Relaxed crystal structures

ZrPCl (Pmmn), relaxed in r2SCAN+rVV10:
{"group": "Pmmn", "origin": 2, "cell": {"a": 3.72, "b": 5.177, "c": 7.406}, "sites": [["Zr", "2a", 0.25, 0.25, 0.1273], ["P", "2b", 0.25, 0.75, 0.118], ["Cl", "2b", 0.25, 0.75, 0.6274]]}

ZrNCl (P4/nmm), relaxed in r2SCAN+rVV10:
{"group": "P4/nmm", "origin": 2, "cell": {"a": 3.672, "c": 7.469}, "sites": [["Zr", "2c", 0.25, 0.25, 0.1378], ["N", "2a", 0.75, 0.25, 0], ["Cl", "2c", 0.25, 0.25, 0.6521]]}
